Relaxed structures: Fm-3m SrF2(110) on Pm-3m CsPbCl3(110)

2 cells of SrF2(110) on 1 of CsPbCl3(110), with [001] along [001]; the film is strained by −2.6% and −2.6% in the plane and +2.3% along its normal. The learned potential PET-MAD placed the film on the substrate, for up to three pairs of terminations. DFT then relaxed up to 6 Å on each side of the interface, with the rest of the substrate held and the rest of the film rigid, and the same atoms of each slab alone.

The interface (15 Cl, 5 Cs, 36 F, 5 Pb and 18 Sr atoms), relaxed in r2SCAN+rVV10:
79
Lattice="5.6251 0 0 0 7.9551 0 0 0 50.4" pbc="T T F"
Cl 2.805 6.743 6.915
Pb 2.804 4.307 8.008
Cl 5.623 4.157 8.441
Cs 5.62 0.031 8.515
Cl 2.805 1.853 9.927
Cl 2.815 5.548 10.392
Cl 0 0 12.07
Pb 2.813 0 12.07
Cs 0 3.978 12.07
Cl 2.813 1.989 14.059
Cl 2.813 5.966 14.059
Cs 0 0 16.047
Cl 0 3.978 16.047
Pb 2.813 3.978 16.047
Cl 2.813 1.989 18.036
Cl 2.813 5.966 18.036
Cl 0 0 20.025
Pb 2.813 0 20.025
Cs 0 3.978 20.025
Cl 2.844 5.663 21.844
Cl 2.798 2.062 22.001
Cs 5.599 0.557 23.297
Cl 0.017 4.018 23.963
Pb 2.824 4.631 24.481
Cl 2.788 7.208 24.95
F 1.452 5.003 26.747
F 4.221 5.015 26.74
F 1.366 1.127 26.841
F 4.305 1.117 26.818
Sr 0.032 7.054 26.844
Sr 0.021 3.062 26.908
Sr 2.84 1.077 28.791
Sr 2.84 5.065 28.844
F 4.286 7.031 28.849
F 1.412 3.091 28.9
F 4.263 3.088 28.898
F 1.396 7.028 28.85
F 1.466 1.077 30.931
F 4.216 1.078 30.932
F 1.462 5.068 30.946
F 4.219 5.067 30.944
Sr 0.028 3.068 30.964
Sr 0.028 7.054 30.953
Sr 2.841 1.084 33.028
F 1.407 3.073 33.028
F 4.274 3.074 33.028
Sr 2.841 5.062 33.028
F 1.407 7.05 33.028
F 4.274 7.051 33.028
F 1.461 1.085 35.116
F 4.219 1.084 35.116
Sr 0.028 3.073 35.117
F 1.461 5.063 35.116
F 4.219 5.061 35.116
Sr 0.028 7.051 35.117
Sr 2.841 1.084 37.205
F 1.407 3.073 37.205
F 4.274 3.074 37.205
Sr 2.841 5.062 37.205
F 1.407 7.05 37.205
F 4.274 7.051 37.205
F 1.468 1.083 39.304
F 4.216 1.083 39.305
Sr 0.029 3.073 39.274
F 1.468 5.061 39.304
F 4.216 5.061 39.305
Sr 0.029 7.051 39.274
Sr 2.84 1.081 41.437
F 1.406 3.07 41.359
F 4.275 3.071 41.36
Sr 2.84 5.059 41.437
F 1.406 7.048 41.359
F 4.275 7.048 41.36
Sr 0.028 3.068 43.33
Sr 0.028 7.046 43.33
F 1.396 1.08 43.461
F 4.289 1.079 43.462
F 1.396 5.058 43.461
F 4.289 5.057 43.462

The strained slab of Fm-3m SrF2(110) alone (36 F and 18 Sr atoms), relaxed in r2SCAN+rVV10:
54
Lattice="5.6251 0 0 0 7.9551 0 0 0 30.24" pbc="T T F"
F 1.397 1.082 6.775
F 4.29 1.082 6.775
F 1.396 5.061 6.773
F 4.29 5.06 6.777
Sr 0.031 3.071 6.909
Sr 0.03 7.049 6.909
Sr 2.842 1.085 8.799
Sr 2.843 5.062 8.798
F 1.409 3.074 8.878
F 4.277 3.073 8.878
F 1.408 7.051 8.878
F 4.277 7.052 8.877
F 1.465 1.087 10.936
F 4.216 1.087 10.936
F 1.466 5.063 10.936
F 4.216 5.064 10.935
Sr 0.029 3.076 10.965
Sr 0.03 7.053 10.964
Sr 2.842 1.087 13.033
F 1.408 3.075 13.033
F 4.274 3.077 13.033
Sr 2.842 5.065 13.033
F 1.408 7.053 13.033
F 4.274 7.054 13.033
F 1.462 1.088 15.121
F 4.22 1.087 15.121
Sr 0.029 3.076 15.122
F 1.462 5.066 15.121
F 4.22 5.064 15.121
Sr 0.029 7.054 15.122
Sr 2.842 1.087 17.21
F 1.408 3.075 17.21
F 4.274 3.077 17.21
Sr 2.842 5.065 17.21
F 1.408 7.053 17.21
F 4.274 7.054 17.21
F 1.469 1.086 19.309
F 4.217 1.086 19.31
Sr 0.029 3.076 19.279
F 1.469 5.064 19.309
F 4.217 5.064 19.31
Sr 0.029 7.054 19.279
Sr 2.841 1.084 21.442
F 1.407 3.073 21.364
F 4.276 3.073 21.365
Sr 2.841 5.062 21.442
F 1.407 7.051 21.364
F 4.276 7.051 21.365
Sr 0.029 3.071 23.334
Sr 0.029 7.049 23.334
F 1.397 1.083 23.466
F 4.29 1.082 23.467
F 1.397 5.061 23.466
F 4.29 5.06 23.467
